Relaxed structures from a DFT study of Mo on Ir's site at the 1/2⟨110⟩ edge dislocation in Ir (Fm-3m)

They can include metastable forms and reference structures, such as a clean host or a free molecule. Learned potentials proposed many of the starting structures, and made any amorphous part.

The defect in the dipole's cell (Ir743Mo), relaxed in PBEsol with the first 502 atoms held:
744
Lattice="42.242 0 0 0.0701 26.5451 2.3458 0 0 9.383" pbc="T T T"
Ir 19.674 1.133 0.743
Ir 2.668 1.22 0.73
Ir 16.853 1.278 0.72
Ir 5.489 1.352 0.706
Ir 8.315 1.439 0.677
Ir 11.181 1.449 0.669
Ir 14.026 1.4 0.69
Ir 28.224 7.383 0.734
Ir 25.526 7.457 0.736
Ir 22.84 7.565 0.741
Ir 41.702 7.654 0.747
Ir 30.897 0.72 0.81
Ir 33.708 0.748 0.805
Ir 28.086 0.762 0.802
Ir 36.507 0.834 0.788
Ir 25.286 0.861 0.784
Ir 22.484 0.992 0.763
Ir 39.303 0.955 0.769
Ir 42.103 1.085 0.75
Ir 20.177 7.7 0.76
Ir 2.107 7.796 0.775
Ir 17.555 7.863 0.803
Ir 4.707 7.96 0.83
Ir 7.276 8.044 0.896
Ir 9.841 8.022 0.949
Ir 12.414 8.031 0.931
Ir 14.977 8.009 0.867
Ir 6.8 3.602 1.431
Ir 9.733 3.622 1.377
Ir 12.665 3.618 1.392
Ir 26.747 3.003 1.547
Ir 23.969 3.109 1.533
Ir 37.836 3.08 1.538
Ir 21.181 3.238 1.515
Ir 40.616 3.198 1.523
Ir 1.162 3.329 1.503
Ir 18.383 3.382 1.49
Ir 3.962 3.468 1.474
Ir 15.565 3.534 1.456
Ir 24.257 9.728 1.515
Ir 21.604 9.854 1.529
Ir 21.813 16.566 1.547
Ir 29.52 2.937 1.554
Ir 32.292 2.931 1.555
Ir 35.063 2.984 1.55
Ir 18.97 10.005 1.554
Ir 3.313 10.1 1.57
Ir 5.931 10.223 1.606
Ir 13.737 10.248 1.623
Ir 16.351 10.158 1.589
Ir 8.541 10.271 1.633
Ir 11.137 10.272 1.638
Ir 19.172 16.71 1.567
Ir 16.514 16.827 1.579
Ir 5.818 16.881 1.584
Ir 8.494 16.936 1.588
Ir 11.169 16.945 1.59
Ir 13.844 16.908 1.586
Ir 8.284 5.759 2.011
Ir 11.192 5.761 1.983
Ir 14.15 5.728 2.069
Ir 17.116 5.632 2.23
Ir 5.264 5.703 2.182
Ir 30.916 5.138 2.314
Ir 25.435 5.249 2.306
Ir 28.178 5.171 2.312
Ir 33.652 5.159 2.313
Ir 36.393 5.227 2.308
Ir 39.138 5.327 2.3
Ir 22.684 5.359 2.296
Ir 41.892 5.447 2.288
Ir 19.923 5.49 2.277
Ir 2.424 5.579 2.26
Ir 22.99 12.017 2.301
Ir 20.355 12.164 2.323
Ir 23.235 18.714 2.306
Ir 20.597 18.867 2.339
Ir 21.048 25.434 2.341
Ir 40.864 25.39 2.347
Ir 1.424 25.523 2.329
Ir 4.221 25.648 2.309
Ir 18.241 25.573 2.321
Ir 7.017 25.749 2.291
Ir 15.44 25.696 2.301
Ir 9.823 25.798 2.282
Ir 12.638 25.779 2.285
Ir 17.726 12.317 2.352
Ir 4.569 12.395 2.368
Ir 15.094 12.433 2.383
Ir 7.204 12.476 2.398
Ir 9.835 12.503 2.415
Ir 12.462 12.49 2.409
Ir 17.926 18.993 2.353
Ir 4.428 19.056 2.357
Ir 7.128 19.131 2.358
Ir 15.235 19.091 2.356
Ir 9.832 19.166 2.358
Ir 12.534 19.152 2.358
Ir 26.69 25.154 2.39
Ir 23.864 25.29 2.364
Ir 6.901 1.404 3.036
Ir 12.611 1.437 3.022
Ir 9.741 1.451 3.015
Ir 26.686 0.806 3.139
Ir 35.109 0.785 3.143
Ir 23.885 0.924 3.119
Ir 37.904 0.892 3.124
Ir 40.702 1.019 3.105
Ir 21.08 1.062 3.099
Ir 1.263 1.153 3.086
Ir 18.266 1.205 3.077
Ir 4.078 1.289 3.065
Ir 15.44 1.345 3.052
Ir 26.874 7.415 3.08
Ir 24.181 7.507 3.083
Ir 21.505 7.63 3.094
Ir 0.788 7.722 3.104
Ir 18.86 7.777 3.123
Ir 3.413 7.877 3.145
Ir 21.742 14.33 3.109
Ir 19.109 14.479 3.132
Ir 16.465 14.604 3.149
Ir 19.435 21.139 3.143
Ir 2.979 21.211 3.135
Ir 5.723 21.307 3.128
Ir 13.938 21.339 3.125
Ir 16.682 21.254 3.132
Ir 8.463 21.368 3.123
Ir 11.2 21.38 3.123
Ir 29.49 0.733 3.153
Ir 32.305 0.725 3.155
Ir 16.264 7.949 3.179
Ir 5.994 8.019 3.209
Ir 13.695 8.034 3.247
Ir 5.849 14.661 3.157
Ir 8.505 14.715 3.168
Ir 11.159 14.723 3.171
Ir 13.813 14.687 3.163
Ir 25.017 20.865 3.222
Ir 22.2 21.005 3.166
Ir 8.557 8.041 3.273
Ir 11.129 8.018 3.297
Ir 8.262 3.624 3.741
Ir 11.193 3.619 3.722
Ir 19.783 3.308 3.849
Ir 2.56 3.398 3.836
Ir 5.374 3.54 3.803
Ir 16.979 3.456 3.82
Ir 14.134 3.597 3.773
Ir 30.906 2.926 3.9
Ir 28.134 2.964 3.897
Ir 33.677 2.951 3.899
Ir 36.449 3.028 3.89
Ir 25.36 3.052 3.886
Ir 39.225 3.137 3.877
Ir 22.576 3.172 3.871
Ir 42.009 3.262 3.859
Ir 25.59 9.676 3.856
Ir 22.928 9.787 3.867
Ir 20.285 9.927 3.886
Ir 2.001 10.024 3.9
Ir 17.659 10.085 3.916
Ir 4.623 10.17 3.934
Ir 23.126 16.487 3.878
Ir 20.495 16.641 3.904
Ir 4.482 16.838 3.927
Ir 17.845 16.773 3.92
Ir 7.156 16.914 3.933
Ir 9.832 16.946 3.935
Ir 12.507 16.933 3.934
Ir 15.18 16.873 3.929
Ir 1.507 23.342 3.911
Ir 20.944 23.258 3.926
Ir 18.154 23.39 3.906
Ir 4.286 23.459 3.897
Ir 7.058 23.548 3.886
Ir 15.374 23.501 3.892
Ir 9.83 23.593 3.882
Ir 12.601 23.575 3.884
Ir 15.043 10.213 3.953
Ir 7.238 10.257 3.968
Ir 9.84 10.274 3.984
Ir 12.435 10.265 3.979
Ir 23.743 23.113 3.952
Ir 9.744 5.763 4.33
Ir 6.777 5.737 4.43
Ir 12.648 5.752 4.35
Ir 15.676 5.691 4.517
Ir 24.061 5.301 4.647
Ir 37.765 5.274 4.65
Ir 21.305 5.423 4.634
Ir 40.514 5.385 4.641
Ir 1.031 5.513 4.623
Ir 3.833 5.646 4.58
Ir 18.526 5.561 4.604
Ir 24.311 11.953 4.638
Ir 5.619 25.703 4.646
Ir 14.04 25.745 4.637
Ir 8.418 25.781 4.63
Ir 11.232 25.798 4.628
Ir 29.547 5.148 4.66
Ir 32.284 5.142 4.66
Ir 26.807 5.205 4.655
Ir 35.022 5.188 4.657
Ir 21.671 12.089 4.657
Ir 19.04 12.241 4.683
Ir 3.253 12.332 4.699
Ir 5.886 12.443 4.729
Ir 16.41 12.382 4.713
Ir 13.778 12.468 4.744
Ir 21.922 18.794 4.672
Ir 19.265 18.933 4.693
Ir 16.582 19.046 4.701
Ir 5.777 19.098 4.703
Ir 13.885 19.127 4.703
Ir 8.48 19.154 4.704
Ir 11.183 19.165 4.704
Ir 25.277 25.217 4.721
Ir 22.454 25.363 4.698
Ir 19.644 25.504 4.677
Ir 42.266 25.457 4.684
Ir 2.823 25.587 4.665
Ir 16.84 25.638 4.656
Ir 8.52 12.495 4.755
Ir 11.148 12.501 4.761
Ir 28.104 25.104 4.752
Ir 19.675 1.132 5.434
Ir 42.103 1.085 5.442
Ir 2.668 1.22 5.422
Ir 16.853 1.279 5.411
Ir 5.489 1.353 5.398
Ir 8.315 1.439 5.369
Ir 11.181 1.449 5.36
Ir 14.027 1.4 5.381
Ir 28.224 7.383 5.425
Ir 25.526 7.457 5.427
Ir 22.84 7.565 5.433
Ir 41.702 7.653 5.439
Ir 23.057 14.252 5.441
Ir 30.897 0.719 5.501
Ir 33.708 0.748 5.496
Ir 28.086 0.762 5.494
Ir 36.507 0.834 5.479
Ir 25.286 0.861 5.475
Ir 22.484 0.992 5.455
Ir 39.303 0.955 5.46
Ir 20.177 7.7 5.451
Ir 2.107 7.796 5.467
Ir 17.555 7.863 5.494
Ir 4.706 7.96 5.521
Ir 20.427 14.406 5.467
Ir 17.789 14.546 5.487
Ir 4.521 14.617 5.497
Ir 7.177 14.694 5.509
Ir 9.832 14.725 5.517
Ir 12.485 14.711 5.514
Ir 15.139 14.652 5.502
Ir 23.603 20.935 5.532
Ir 20.814 21.075 5.497
Ir 18.057 21.2 5.483
Ir 4.352 21.263 5.477
Ir 7.094 21.343 5.471
Ir 15.309 21.3 5.474
Ir 9.832 21.38 5.468
Ir 12.568 21.366 5.469
Ir 7.276 8.044 5.588
Ir 9.841 8.022 5.641
Ir 12.414 8.031 5.622
Ir 14.977 8.009 5.559
Ir 15.564 3.534 6.148
Ir 6.8 3.602 6.122
Ir 9.733 3.622 6.068
Ir 12.665 3.618 6.084
Ir 29.52 2.937 6.245
Ir 32.292 2.931 6.246
Ir 26.747 3.003 6.238
Ir 35.063 2.984 6.241
Ir 23.969 3.109 6.225
Ir 37.836 3.08 6.229
Ir 21.181 3.238 6.207
Ir 40.616 3.198 6.214
Ir 1.162 3.329 6.194
Ir 18.384 3.381 6.181
Ir 3.962 3.468 6.166
Ir 24.257 9.728 6.206
Ir 21.604 9.854 6.221
Ir 18.97 10.005 6.245
Ir 21.813 16.566 6.238
Ir 2.897 23.403 6.249
Ir 16.763 23.449 6.244
Ir 5.673 23.508 6.236
Ir 13.988 23.544 6.232
Ir 8.444 23.577 6.229
Ir 11.215 23.592 6.228
Ir 3.313 10.1 6.262
Ir 5.931 10.223 6.298
Ir 13.737 10.248 6.314
Ir 16.351 10.158 6.28
Ir 8.541 10.271 6.324
Ir 11.137 10.272 6.33
Ir 19.172 16.71 6.259
Ir 16.514 16.827 6.271
Ir 5.818 16.881 6.276
Ir 8.494 16.936 6.28
Ir 11.169 16.945 6.281
Ir 13.844 16.908 6.277
Ir 25.15 23.037 6.315
Ir 22.343 23.187 6.283
Ir 19.548 23.326 6.261
Ir 8.284 5.759 6.702
Ir 11.192 5.761 6.675
Ir 14.15 5.728 6.76
Ir 17.116 5.632 6.922
Ir 5.264 5.703 6.873
Ir 30.916 5.138 7.006
Ir 25.435 5.249 6.998
Ir 28.178 5.17 7.004
Ir 33.652 5.159 7.005
Ir 36.393 5.227 7
Ir 39.138 5.327 6.992
Ir 22.684 5.359 6.987
Ir 41.892 5.447 6.98
Ir 19.923 5.49 6.968
Ir 2.424 5.579 6.952
Ir 22.99 12.017 6.993
Ir 20.355 12.164 7.015
Ir 17.726 12.317 7.043
Ir 23.235 18.714 6.997
Ir 20.597 18.867 7.031
Ir 17.926 18.993 7.044
Ir 4.428 19.056 7.048
Ir 7.128 19.131 7.049
Ir 15.235 19.091 7.048
Ir 9.832 19.166 7.05
Ir 12.534 19.152 7.049
Ir 21.048 25.434 7.033
Ir 40.864 25.39 7.039
Ir 1.424 25.523 7.02
Ir 4.221 25.648 7.001
Ir 18.241 25.573 7.013
Ir 7.017 25.749 6.983
Ir 15.441 25.696 6.992
Ir 9.823 25.798 6.973
Ir 12.638 25.779 6.977
Ir 4.569 12.395 7.059
Ir 15.094 12.433 7.075
Ir 7.204 12.476 7.089
Ir 9.835 12.503 7.106
Ir 12.462 12.49 7.101
Ir 26.691 25.154 7.082
Ir 23.864 25.29 7.055
Ir 15.44 1.345 7.743
Ir 6.901 1.405 7.728
Ir 12.611 1.437 7.714
Ir 9.741 1.451 7.706
Ir 29.49 0.733 7.845
Ir 32.305 0.726 7.846
Ir 26.686 0.806 7.831
Ir 35.109 0.785 7.834
Ir 23.885 0.924 7.811
Ir 37.904 0.892 7.816
Ir 40.702 1.019 7.797
Ir 21.08 1.062 7.791
Ir 1.264 1.153 7.778
Ir 18.266 1.205 7.769
Ir 4.078 1.289 7.756
Ir 26.874 7.415 7.772
Ir 24.181 7.507 7.775
Ir 21.505 7.63 7.786
Ir 0.788 7.722 7.796
Ir 18.86 7.777 7.815
Ir 3.413 7.877 7.837
Ir 21.742 14.33 7.801
Ir 19.109 14.479 7.824
Ir 16.465 14.604 7.841
Ir 5.849 14.661 7.849
Ir 19.435 21.139 7.835
Ir 2.979 21.211 7.827
Ir 5.723 21.307 7.819
Ir 13.938 21.339 7.817
Ir 16.682 21.254 7.824
Ir 8.463 21.368 7.815
Ir 11.2 21.38 7.814
Ir 16.264 7.949 7.87
Ir 5.994 8.019 7.9
Ir 13.695 8.034 7.938
Ir 8.505 14.715 7.86
Ir 11.159 14.723 7.863
Ir 13.813 14.687 7.855
Ir 25.017 20.865 7.913
Ir 22.2 21.005 7.857
Ir 8.558 8.041 7.964
Ir 11.129 8.018 7.988
Ir 8.262 3.625 8.433
Ir 11.194 3.619 8.413
Ir 19.783 3.308 8.541
Ir 2.56 3.398 8.527
Ir 5.374 3.54 8.494
Ir 16.979 3.456 8.511
Ir 14.134 3.597 8.465
Ir 25.59 9.676 8.547
Ir 30.906 2.926 8.592
Ir 28.134 2.964 8.589
Ir 33.677 2.951 8.591
Ir 36.449 3.028 8.582
Ir 25.359 3.052 8.578
Ir 39.225 3.137 8.568
Ir 22.576 3.172 8.562
Ir 42.009 3.262 8.551
Ir 22.928 9.787 8.558
Ir 20.285 9.927 8.577
Ir 2.001 10.024 8.591
Ir 17.659 10.085 8.608
Ir 4.623 10.17 8.625
Ir 15.043 10.213 8.644
Ir 23.126 16.487 8.569
Ir 20.495 16.641 8.596
Ir 4.482 16.838 8.619
Ir 17.845 16.773 8.612
Ir 7.156 16.914 8.624
Ir 9.832 16.946 8.627
Ir 12.507 16.933 8.625
Ir 15.18 16.873 8.62
Ir 23.743 23.113 8.644
Ir 1.507 23.342 8.603
Ir 20.944 23.258 8.617
Ir 18.154 23.39 8.598
Ir 4.286 23.459 8.588
Ir 7.058 23.548 8.577
Ir 15.374 23.501 8.583
Ir 9.83 23.593 8.574
Ir 12.601 23.575 8.575
Ir 7.238 10.257 8.659
Ir 9.84 10.274 8.675
Ir 12.435 10.265 8.671
Ir 9.744 5.764 9.022
Ir 12.648 5.752 9.041
Ir 6.776 5.737 9.122
Ir 15.676 5.691 9.209
Ir 26.807 5.205 9.347
Ir 35.022 5.188 9.348
Ir 24.061 5.301 9.339
Ir 37.765 5.274 9.342
Ir 21.305 5.423 9.326
Ir 40.515 5.385 9.332
Ir 1.031 5.513 9.315
Ir 3.833 5.646 9.271
Ir 18.526 5.561 9.295
Ir 24.311 11.953 9.33
Ir 21.671 12.089 9.349
Ir 16.84 25.638 9.348
Ir 5.619 25.703 9.337
Ir 14.04 25.745 9.329
Ir 8.418 25.781 9.322
Ir 11.232 25.798 9.319
Ir 29.547 5.148 9.351
Ir 32.284 5.142 9.352
Ir 19.04 12.241 9.374
Ir 3.253 12.332 9.39
Ir 5.886 12.443 9.421
Ir 16.41 12.382 9.404
Ir 8.52 12.495 9.446
Ir 13.777 12.468 9.436
Ir 21.922 18.794 9.363
Ir 19.265 18.933 9.385
Ir 16.582 19.046 9.392
Ir 5.777 19.098 9.395
Ir 13.885 19.127 9.395
Ir 8.48 19.154 9.395
Ir 11.183 19.165 9.395
Ir 28.104 25.105 9.444
Ir 25.277 25.217 9.413
Ir 22.454 25.363 9.389
Ir 19.644 25.504 9.369
Ir 42.266 25.457 9.375
Ir 2.823 25.587 9.356
Ir 11.148 12.501 9.452
Ir 23.057 14.252 10.132
Ir 20.427 14.406 10.159
Ir 17.789 14.546 10.179
Ir 4.521 14.617 10.188
Ir 7.177 14.694 10.201
Ir 9.832 14.725 10.209
Ir 12.485 14.711 10.206
Ir 15.139 14.652 10.194
Ir 23.603 20.935 10.224
Ir 20.814 21.075 10.189
Ir 18.057 21.2 10.175
Ir 4.352 21.263 10.168
Ir 7.094 21.343 10.162
Ir 15.309 21.3 10.166
Ir 9.832 21.38 10.16
Ir 12.568 21.366 10.161
Ir 2.897 23.403 10.941
Ir 16.763 23.449 10.936
Ir 5.673 23.508 10.928
Ir 13.988 23.544 10.924
Ir 8.444 23.577 10.92
Ir 11.215 23.592 10.92
Ir 25.15 23.037 11.006
Ir 22.343 23.187 10.975
Ir 19.548 23.326 10.952
Ir 30.926 7.353 0.733
Ir 33.63 7.373 0.733
Ir 36.331 7.435 0.733
Ir 39.026 7.531 0.737
Ir 26.924 9.633 1.507
Ir 29.598 9.582 1.502
Ir 32.274 9.575 1.503
Ir 34.949 9.621 1.506
Ir 37.621 9.697 1.512
Ir 40.283 9.812 1.522
Ir 0.686 9.95 1.541
Ir 32.26 16.247 1.451
Ir 27.052 16.293 1.477
Ir 29.644 16.252 1.454
Mo 34.851 16.297 1.467
Ir 24.439 16.408 1.514
Ir 37.462 16.367 1.506
Ir 40.109 16.522 1.541
Ir 0.492 16.663 1.563
Ir 3.146 16.787 1.577
Ir 30.954 18.503 2.137
Ir 25.823 18.547 2.247
Ir 28.387 18.486 2.18
Ir 33.517 18.467 2.185
Ir 36.099 18.51 2.229
Ir 28.289 11.823 2.271
Ir 30.944 11.797 2.264
Ir 33.598 11.816 2.269
Ir 25.635 11.898 2.285
Ir 36.251 11.878 2.281
Ir 38.902 11.98 2.295
Ir 41.545 12.114 2.314
Ir 1.937 12.26 2.338
Ir 38.685 18.667 2.299
Ir 41.316 18.823 2.337
Ir 1.741 18.951 2.352
Ir 29.522 25.077 2.418
Ir 32.395 25.072 2.42
Ir 35.229 25.133 2.396
Ir 38.052 25.254 2.368
Ir 29.636 14.027 3.021
Ir 32.264 14.02 3.023
Ir 27.004 14.073 3.047
Ir 34.895 14.072 3.031
Ir 29.575 7.362 3.079
Ir 32.278 7.356 3.079
Ir 34.981 7.399 3.078
Ir 37.68 7.479 3.08
Ir 40.367 7.59 3.086
Ir 37.529 14.145 3.073
Ir 24.371 14.179 3.08
Ir 40.161 14.285 3.099
Ir 0.555 14.428 3.124
Ir 3.197 14.561 3.143
Ir 0.226 21.095 3.147
Ir 39.697 20.963 3.172
Ir 36.873 20.851 3.25
Ir 28.017 20.782 3.396
Ir 33.884 20.768 3.407
Ir 30.952 20.758 3.455
Ir 28.261 9.602 3.85
Ir 30.936 9.574 3.847
Ir 33.61 9.589 3.848
Ir 30.954 16.248 3.795
Ir 25.743 16.341 3.842
Ir 28.354 16.265 3.81
Ir 33.557 16.259 3.787
Ir 36.16 16.315 3.822
Ir 36.287 9.65 3.853
Ir 38.954 9.752 3.861
Ir 41.608 9.879 3.875
Ir 38.782 16.445 3.87
Ir 41.416 16.594 3.901
Ir 1.82 16.728 3.917
Ir 40.963 23.213 3.931
Ir 35.334 22.944 4
Ir 26.57 22.961 3.988
Ir 38.163 23.075 3.958
Ir 29.486 22.9 4.053
Ir 32.417 22.896 4.054
Ir 29.672 18.494 4.497
Ir 32.244 18.491 4.497
Ir 34.815 18.481 4.549
Ir 29.616 11.803 4.612
Ir 32.271 11.8 4.611
Ir 34.925 11.821 4.632
Ir 26.962 11.855 4.623
Ir 37.578 11.922 4.632
Ir 40.226 12.043 4.649
Ir 27.109 18.499 4.558
Ir 24.534 18.626 4.624
Ir 37.388 18.587 4.615
Ir 0.62 12.187 4.671
Ir 39.993 18.748 4.665
Ir 0.403 18.889 4.692
Ir 3.082 19.007 4.701
Ir 36.642 25.189 4.726
Ir 39.458 25.321 4.703
Ir 30.958 25.069 4.769
Ir 33.815 25.09 4.757
Ir 30.926 7.353 5.424
Ir 33.629 7.371 5.424
Ir 36.332 7.434 5.425
Ir 39.026 7.532 5.427
Ir 28.321 14.044 5.379
Ir 30.951 14.02 5.364
Ir 33.58 14.033 5.375
Ir 25.687 14.118 5.409
Ir 36.212 14.094 5.402
Ir 38.845 14.21 5.431
Ir 41.479 14.356 5.459
Ir 1.875 14.497 5.48
Ir 38.297 20.896 5.542
Ir 41.088 21.029 5.502
Ir 1.604 21.155 5.486
Ir 26.486 20.815 5.644
Ir 35.385 20.793 5.671
Ir 29.5 20.763 5.79
Ir 32.401 20.759 5.787
Ir 32.24 16.249 6.142
Ir 29.653 16.253 6.146
Ir 26.924 9.633 6.198
Ir 29.598 9.582 6.193
Ir 32.273 9.576 6.193
Ir 34.949 9.614 6.197
Ir 37.621 9.698 6.202
Ir 40.283 9.812 6.213
Ir 0.686 9.95 6.232
Ir 27.049 16.293 6.169
Ir 34.857 16.273 6.163
Ir 24.435 16.409 6.206
Ir 37.487 16.373 6.198
Ir 40.102 16.521 6.233
Ir 0.496 16.664 6.255
Ir 3.15 16.787 6.268
Ir 36.756 23.003 6.322
Ir 39.566 23.145 6.29
Ir 0.115 23.279 6.266
Ir 28.012 22.911 6.368
Ir 30.951 22.901 6.406
Ir 33.886 22.9 6.379
Ir 30.96 18.504 6.831
Ir 25.824 18.547 6.938
Ir 28.391 18.485 6.872
Ir 33.533 18.473 6.86
Ir 36.098 18.512 6.927
Ir 28.289 11.824 6.963
Ir 30.943 11.796 6.955
Ir 33.597 11.812 6.966
Ir 25.635 11.898 6.976
Ir 36.254 11.874 6.976
Ir 38.905 11.979 6.986
Ir 41.545 12.114 7.005
Ir 1.937 12.26 7.03
Ir 38.683 18.669 6.991
Ir 41.315 18.821 7.028
Ir 1.74 18.95 7.043
Ir 29.523 25.077 7.109
Ir 32.395 25.073 7.111
Ir 35.229 25.132 7.087
Ir 38.051 25.253 7.061
Ir 29.637 14.027 7.716
Ir 32.264 14.02 7.714
Ir 27.004 14.073 7.738
Ir 34.896 14.057 7.732
Ir 29.576 7.365 7.771
Ir 32.278 7.356 7.77
Ir 34.981 7.4 7.769
Ir 37.68 7.479 7.772
Ir 40.366 7.592 7.778
Ir 37.531 14.142 7.764
Ir 24.372 14.179 7.771
Ir 40.161 14.283 7.793
Ir 0.555 14.428 7.816
Ir 3.197 14.561 7.834
Ir 0.225 21.094 7.838
Ir 36.874 20.83 7.929
Ir 39.7 20.963 7.864
Ir 28.018 20.783 8.089
Ir 30.955 20.759 8.147
Ir 33.844 20.775 8.099
Ir 28.26 9.602 8.541
Ir 30.935 9.572 8.538
Ir 33.612 9.589 8.541
Ir 36.285 9.651 8.545
Ir 30.957 16.247 8.489
Ir 25.743 16.341 8.532
Ir 28.355 16.265 8.499
Ir 33.557 16.254 8.508
Ir 36.162 16.309 8.541
Ir 38.954 9.752 8.553
Ir 41.608 9.879 8.567
Ir 38.784 16.443 8.562
Ir 41.416 16.594 8.589
Ir 1.82 16.728 8.608
Ir 40.962 23.213 8.623
Ir 29.49 22.901 8.745
Ir 32.404 22.909 8.748
Ir 35.333 22.932 8.688
Ir 26.569 22.961 8.68
Ir 38.163 23.074 8.651
Ir 27.11 18.499 9.248
Ir 29.675 18.488 9.192
Ir 32.254 18.504 9.179
Ir 34.825 18.469 9.25
Ir 29.615 11.803 9.304
Ir 32.263 11.782 9.3
Ir 34.924 11.842 9.315
Ir 26.961 11.854 9.314
Ir 37.586 11.905 9.322
Ir 40.227 12.044 9.341
Ir 24.535 18.626 9.315
Ir 37.388 18.586 9.308
Ir 0.621 12.186 9.362
Ir 39.994 18.747 9.36
Ir 0.404 18.889 9.384
Ir 3.083 19.007 9.392
Ir 33.817 25.092 9.447
Ir 36.64 25.187 9.417
Ir 39.459 25.322 9.395
Ir 30.956 25.072 9.463
Ir 28.32 14.041 10.07
Ir 30.951 14.016 10.056
Ir 33.585 14.049 10.071
Ir 25.687 14.118 10.101
Ir 36.21 14.1 10.097
Ir 38.846 14.208 10.122
Ir 41.48 14.355 10.15
Ir 1.875 14.497 10.171
Ir 38.29 20.894 10.236
Ir 41.088 21.029 10.194
Ir 1.604 21.155 10.178
Ir 26.485 20.815 10.334
Ir 35.384 20.79 10.359
Ir 29.502 20.762 10.479
Ir 32.4 20.756 10.488
Ir 36.754 23.004 11.011
Ir 39.564 23.144 10.98
Ir 0.115 23.28 10.957
Ir 28.011 22.91 11.058
Ir 30.954 22.9 11.101
Ir 33.888 22.9 11.066
